Relaxed structures from a DFT study of the surface groups on fluorinated α-Al2O3(0001), with 5.1 terminal F and 5.1 bridging F per nm²

They can include metastable forms, forms that only their symmetry keeps from distorting, and reference structures, such as a clean host or a free molecule. Many lattices were held, and may come from another functional. Learned potentials proposed many of the starting structures, and made any amorphous part.

A slab (56 Al, 28 F and 70 O atoms), relaxed in r2SCAN+rVV10 with the first 42 atoms held:
154
Lattice="12.5758 0 0 -6.2879 10.891 0 0 0 21" pbc="T T F"
F 6.331 10.783 4.75
F 8.126 1.446 4.751
F 3.639 3.002 4.751
F -0.848 4.56 4.75
F 7.23 6.113 4.751
F 2.74 7.672 4.75
F -1.755 9.225 4.75
Al 0.031 0.167 6.353
Al 8.114 1.724 6.354
Al 3.624 3.28 6.353
Al -0.867 4.836 6.354
Al 7.217 6.391 6.354
Al 2.726 7.947 6.354
Al -1.766 9.503 6.353
F 8.436 0.03 7.069
O 11.106 0.622 7.135
O 1.325 1.072 7.107
F 3.944 1.585 7.069
O 6.614 2.178 7.135
O 9.409 2.628 7.107
F -0.547 3.14 7.068
O 2.123 3.734 7.135
O 4.918 4.184 7.107
F 7.538 4.697 7.068
O -2.368 5.29 7.135
O 0.427 5.74 7.107
F 3.046 6.253 7.068
O 5.716 6.846 7.135
O -4.065 7.296 7.107
F -1.445 7.808 7.068
O 1.225 8.402 7.135
O 4.02 8.852 7.107
F 6.639 9.364 7.068
O -3.267 9.957 7.135
O -0.472 10.407 7.107
Al 5.508 1.033 7.971
Al 1.017 2.589 7.971
Al 9.102 4.145 7.971
Al 4.61 5.701 7.971
Al 0.118 7.257 7.971
Al -4.372 8.813 7.971
Al 3.711 10.369 7.971
Al 2.662 0.47 8.291
Al 10.747 2.026 8.291
Al 6.255 3.582 8.292
Al 1.764 5.138 8.292
Al -2.728 6.693 8.292
Al 5.357 8.249 8.292
Al 0.865 9.805 8.292
O 4.289 0.11 9.216
O 6.813 0.525 9.237
O 9.61 0.899 9.216
O -0.202 1.666 9.216
O 2.321 2.081 9.237
O 5.118 2.454 9.216
O 7.882 3.222 9.216
O 10.406 3.637 9.237
O 0.627 4.01 9.215
O 3.391 4.778 9.216
O 5.914 5.193 9.237
O 8.711 5.566 9.216
O -1.101 6.334 9.216
O 1.423 6.749 9.237
O 4.22 7.122 9.216
O 6.984 7.89 9.216
O -3.068 8.304 9.237
O -0.271 8.678 9.216
O 2.492 9.446 9.216
O 5.016 9.86 9.237
O -4.763 10.234 9.216
Al 0.014 0.01 10.045
Al 8.099 1.566 10.045
Al 3.607 3.121 10.045
Al -0.883 4.678 10.045
Al 7.201 6.234 10.045
Al 2.71 7.789 10.045
Al -1.782 9.345 10.045
Al 5.376 1.03 10.567
Al 0.884 2.586 10.566
Al 8.969 4.142 10.566
Al 4.478 5.698 10.567
Al -0.014 7.254 10.566
Al -4.505 8.81 10.567
Al 3.579 10.366 10.567
O 8.356 0.141 11.398
O 11.154 0.516 11.374
O 1.102 0.929 11.396
O 3.865 1.696 11.398
O 6.662 2.072 11.374
O 9.186 2.485 11.395
O -0.627 3.253 11.397
O 2.171 3.628 11.374
O 4.695 4.041 11.396
O 7.458 4.808 11.398
O -2.321 5.184 11.373
O 0.203 5.597 11.396
O 2.966 6.364 11.398
O 5.764 6.74 11.374
O 8.288 7.153 11.395
O -1.525 7.92 11.398
O 1.273 8.295 11.374
O 3.797 8.708 11.396
O 6.56 9.476 11.398
O -3.219 9.851 11.373
O -0.695 10.264 11.396
Al 2.728 0.57 12.326
Al 10.812 2.126 12.325
Al 6.321 3.682 12.326
Al 1.83 5.238 12.326
Al -2.662 6.794 12.326
Al 5.423 8.35 12.326
Al 0.932 9.906 12.326
Al 12.459 0.006 12.635
Al 7.968 1.562 12.635
Al 3.476 3.118 12.635
Al -1.016 4.674 12.634
Al 7.069 6.23 12.635
Al 2.578 7.785 12.635
Al -1.913 9.341 12.634
O 6.858 0.422 13.478
F 9.533 1.014 13.545
O -0.424 1.523 13.506
O 2.367 1.978 13.478
F 5.042 2.57 13.545
O 7.661 3.079 13.506
O 10.451 3.534 13.478
F 0.55 4.126 13.545
O 3.169 4.635 13.506
O 5.96 5.089 13.478
F 8.635 5.682 13.545
O -1.322 6.191 13.506
O 1.468 6.645 13.478
F 4.144 7.238 13.545
O 6.762 7.747 13.506
O -3.023 8.201 13.478
F -0.348 8.793 13.545
O 2.271 9.302 13.506
O 5.062 9.757 13.479
F -4.839 10.349 13.545
O -2.22 10.858 13.505
Al 5.358 0.876 14.26
Al 0.867 2.433 14.259
Al 8.952 3.989 14.259
Al 4.46 5.544 14.26
Al -0.032 7.1 14.26
Al -4.523 8.656 14.26
Al 3.562 10.212 14.261
F 5.34 1.159 15.863
F 0.848 2.716 15.862
F 8.934 4.272 15.862
F 4.44 5.827 15.863
F -0.051 7.383 15.863
F -4.542 8.939 15.862
F 3.543 10.495 15.863

A slab (56 Al, 28 F and 70 O atoms), relaxed in rev-vdW-DF2 with the first 42 atoms held:
154
Lattice="12.5758 0 0 -6.2879 10.891 0 0 0 21" pbc="T T F"
F 6.331 10.783 4.75
F 8.126 1.446 4.751
F 3.639 3.002 4.751
F -0.848 4.56 4.75
F 7.23 6.113 4.751
F 2.74 7.672 4.75
F -1.755 9.225 4.75
Al 0.031 0.167 6.353
Al 8.114 1.724 6.354
Al 3.624 3.28 6.353
Al -0.867 4.836 6.354
Al 7.217 6.391 6.354
Al 2.726 7.947 6.354
Al -1.766 9.503 6.353
F 8.436 0.03 7.069
O 11.106 0.622 7.135
O 1.325 1.072 7.107
F 3.944 1.585 7.069
O 6.614 2.178 7.135
O 9.409 2.628 7.107
F -0.547 3.14 7.068
O 2.123 3.734 7.135
O 4.918 4.184 7.107
F 7.538 4.697 7.068
O -2.368 5.29 7.135
O 0.427 5.74 7.107
F 3.046 6.253 7.068
O 5.716 6.846 7.135
O -4.065 7.296 7.107
F -1.445 7.808 7.068
O 1.225 8.402 7.135
O 4.02 8.852 7.107
F 6.639 9.364 7.068
O -3.267 9.957 7.135
O -0.472 10.407 7.107
Al 5.508 1.033 7.971
Al 1.017 2.589 7.971
Al 9.102 4.145 7.971
Al 4.61 5.701 7.971
Al 0.118 7.257 7.971
Al -4.372 8.813 7.971
Al 3.711 10.369 7.971
Al 2.662 0.469 8.312
Al 10.747 2.025 8.312
Al 6.256 3.581 8.313
Al 1.764 5.137 8.313
Al -2.727 6.693 8.312
Al 5.357 8.248 8.313
Al 0.866 9.804 8.313
O 4.287 0.108 9.239
O 9.609 0.898 9.239
O -0.204 1.664 9.239
O 5.118 2.453 9.239
O 7.881 3.22 9.239
O 0.627 4.009 9.239
O 3.389 4.776 9.239
O 8.711 5.565 9.239
O -1.102 6.331 9.239
O 4.22 7.121 9.239
O 6.982 7.888 9.239
O -0.272 8.677 9.239
O 2.491 9.443 9.239
O -4.763 10.233 9.239
O 6.812 0.523 9.26
O 2.32 2.079 9.26
O 10.405 3.635 9.26
O 5.914 5.191 9.261
O 1.422 6.747 9.261
O -3.069 8.302 9.26
O 5.015 9.858 9.261
Al 0.013 0.009 10.079
Al 8.098 1.564 10.079
Al 3.606 3.12 10.079
Al -0.885 4.676 10.08
Al 7.2 6.232 10.079
Al 2.708 7.788 10.079
Al -1.783 9.344 10.079
Al 5.377 1.029 10.601
Al 0.885 2.585 10.601
Al 8.97 4.14 10.601
Al 4.478 5.696 10.601
Al -0.013 7.252 10.601
Al -4.504 8.808 10.601
Al 3.58 10.364 10.601
O 8.356 0.138 11.444
O 11.154 0.516 11.42
O 1.104 0.928 11.442
O 3.864 1.694 11.444
O 6.663 2.072 11.42
O 9.188 2.484 11.442
O -0.627 3.25 11.444
O 2.171 3.627 11.42
O 4.697 4.04 11.442
O 7.457 4.806 11.444
O -2.32 5.184 11.42
O 0.205 5.596 11.442
O 2.966 6.361 11.444
O 5.764 6.739 11.42
O 8.29 7.152 11.442
O -1.525 7.917 11.444
O 1.273 8.295 11.42
O 3.799 8.708 11.442
O 6.559 9.473 11.444
O -3.218 9.851 11.42
O -0.692 10.264 11.442
Al 2.727 0.568 12.383
Al 10.812 2.123 12.383
Al 6.321 3.679 12.382
Al 1.829 5.235 12.382
Al -2.662 6.791 12.383
Al 5.422 8.346 12.383
Al 0.931 9.902 12.383
Al 12.461 0.004 12.694
Al 7.969 1.56 12.694
Al 3.478 3.116 12.694
Al -1.014 4.672 12.695
Al 7.071 6.228 12.694
Al 2.58 7.783 12.694
Al -1.912 9.34 12.694
O 6.859 0.417 13.55
F 9.536 1.015 13.63
O -0.425 1.52 13.58
O 2.368 1.973 13.55
F 5.045 2.57 13.629
O 7.659 3.076 13.58
O 10.452 3.529 13.551
F 0.553 4.127 13.63
O 3.168 4.632 13.58
O 5.961 5.085 13.55
F 8.638 5.682 13.629
O -1.324 6.188 13.58
O 1.469 6.641 13.55
F 4.147 7.238 13.629
O 6.761 7.743 13.58
O -3.022 8.197 13.55
F -0.345 8.794 13.629
O 2.269 9.299 13.58
O 5.062 9.752 13.55
F -4.836 10.35 13.63
O -2.222 10.855 13.58
Al 5.361 0.864 14.36
Al 0.869 2.421 14.361
Al 8.953 3.976 14.361
Al 4.462 5.532 14.361
Al -0.029 7.088 14.361
Al -4.52 8.643 14.361
Al 3.564 10.199 14.361
F 5.345 1.133 15.981
F 0.854 2.689 15.981
F 8.938 4.245 15.981
F 4.447 5.802 15.981
F -0.044 7.357 15.981
F -4.536 8.912 15.981
F 3.549 10.468 15.981

A slab (56 Al, 28 F and 70 O atoms), relaxed in PBEsol with the first 42 atoms held:
154
Lattice="12.5758 0 0 -6.2879 10.891 0 0 0 21" pbc="T T F"
F 6.331 10.783 4.75
F 8.126 1.446 4.751
F 3.639 3.002 4.751
F -0.848 4.56 4.75
F 7.23 6.113 4.751
F 2.74 7.672 4.75
F -1.755 9.225 4.75
Al 0.031 0.167 6.353
Al 8.114 1.724 6.354
Al 3.624 3.28 6.353
Al -0.867 4.836 6.354
Al 7.217 6.391 6.354
Al 2.726 7.947 6.354
Al -1.766 9.503 6.353
F 8.436 0.03 7.069
O 11.106 0.622 7.135
O 1.325 1.072 7.107
F 3.944 1.585 7.069
O 6.614 2.178 7.135
O 9.409 2.628 7.107
F -0.547 3.14 7.068
O 2.123 3.734 7.135
O 4.918 4.184 7.107
F 7.538 4.697 7.068
O -2.368 5.29 7.135
O 0.427 5.74 7.107
F 3.046 6.253 7.068
O 5.716 6.846 7.135
O -4.065 7.296 7.107
F -1.445 7.808 7.068
O 1.225 8.402 7.135
O 4.02 8.852 7.107
F 6.639 9.364 7.068
O -3.267 9.957 7.135
O -0.472 10.407 7.107
Al 5.508 1.033 7.971
Al 1.017 2.589 7.971
Al 9.102 4.145 7.971
Al 4.61 5.701 7.971
Al 0.118 7.257 7.971
Al -4.372 8.813 7.971
Al 3.711 10.369 7.971
Al 2.662 0.469 8.303
Al 10.747 2.025 8.303
Al 6.255 3.581 8.304
Al 1.764 5.137 8.304
Al -2.727 6.693 8.304
Al 5.357 8.249 8.304
Al 0.865 9.805 8.304
O 4.288 0.111 9.228
O 9.609 0.897 9.228
O -0.203 1.667 9.228
O 5.118 2.453 9.228
O 7.882 3.223 9.228
O 0.627 4.009 9.227
O 3.39 4.779 9.228
O 8.711 5.564 9.227
O -1.101 6.334 9.228
O 4.22 7.12 9.228
O 6.983 7.89 9.228
O -0.272 8.676 9.228
O 2.492 9.446 9.228
O -4.763 10.232 9.227
O 6.811 0.523 9.251
O 2.32 2.079 9.251
O 10.404 3.635 9.25
O 5.913 5.19 9.251
O 1.421 6.747 9.251
O -3.07 8.302 9.251
O 5.014 9.858 9.251
Al 0.013 0.01 10.062
Al 8.098 1.566 10.062
Al 3.606 3.122 10.063
Al -0.885 4.678 10.062
Al 7.2 6.234 10.062
Al 2.708 7.789 10.063
Al -1.783 9.345 10.063
Al 5.377 1.03 10.585
Al 0.885 2.586 10.585
Al 8.97 4.141 10.585
Al 4.478 5.697 10.585
Al -0.013 7.253 10.585
Al -4.504 8.809 10.585
Al 3.58 10.365 10.585
O 8.356 0.141 11.422
O 11.155 0.518 11.396
O 1.103 0.928 11.42
O 3.865 1.697 11.422
O 6.663 2.074 11.397
O 9.187 2.484 11.42
O -0.627 3.253 11.422
O 2.172 3.63 11.397
O 4.696 4.04 11.42
O 7.458 4.809 11.422
O -2.32 5.186 11.397
O 0.205 5.596 11.42
O 2.966 6.365 11.423
O 5.765 6.742 11.396
O 8.289 7.152 11.42
O -1.525 7.921 11.422
O 1.273 8.297 11.397
O 3.797 8.707 11.42
O 6.56 9.477 11.422
O -3.218 9.853 11.397
O -0.694 10.263 11.42
Al 2.727 0.569 12.356
Al 10.812 2.125 12.356
Al 6.321 3.681 12.356
Al 1.829 5.237 12.356
Al -2.662 6.793 12.357
Al 5.422 8.349 12.356
Al 0.931 9.905 12.356
Al 12.46 0.006 12.665
Al 7.968 1.562 12.666
Al 3.477 3.118 12.666
Al -1.014 4.674 12.665
Al 7.07 6.229 12.665
Al 2.579 7.786 12.666
Al -1.913 9.341 12.666
O 6.86 0.418 13.518
O -0.429 1.522 13.547
O 2.369 1.974 13.518
O 7.655 3.077 13.547
O 10.454 3.53 13.518
O 3.164 4.633 13.547
O 5.962 5.086 13.518
O -1.328 6.189 13.548
O 1.471 6.642 13.518
O 6.757 7.745 13.547
O -3.021 8.198 13.518
O 2.265 9.301 13.547
O 5.064 9.754 13.518
O -2.226 10.857 13.547
F 9.535 1.019 13.596
F 5.043 2.574 13.597
F 0.552 4.13 13.596
F 8.636 5.686 13.596
F 4.145 7.242 13.596
F -0.347 8.798 13.597
F -4.838 10.353 13.596
Al 5.359 0.87 14.312
Al 0.867 2.425 14.311
Al 8.952 3.981 14.311
Al 4.461 5.537 14.311
Al -0.031 7.093 14.311
Al -4.523 8.649 14.311
Al 3.563 10.205 14.311
F 5.344 1.133 15.927
F 0.853 2.688 15.926
F 8.938 4.245 15.926
F 4.447 5.801 15.926
F -0.045 7.356 15.927
F -4.537 8.911 15.926
F 3.549 10.469 15.926
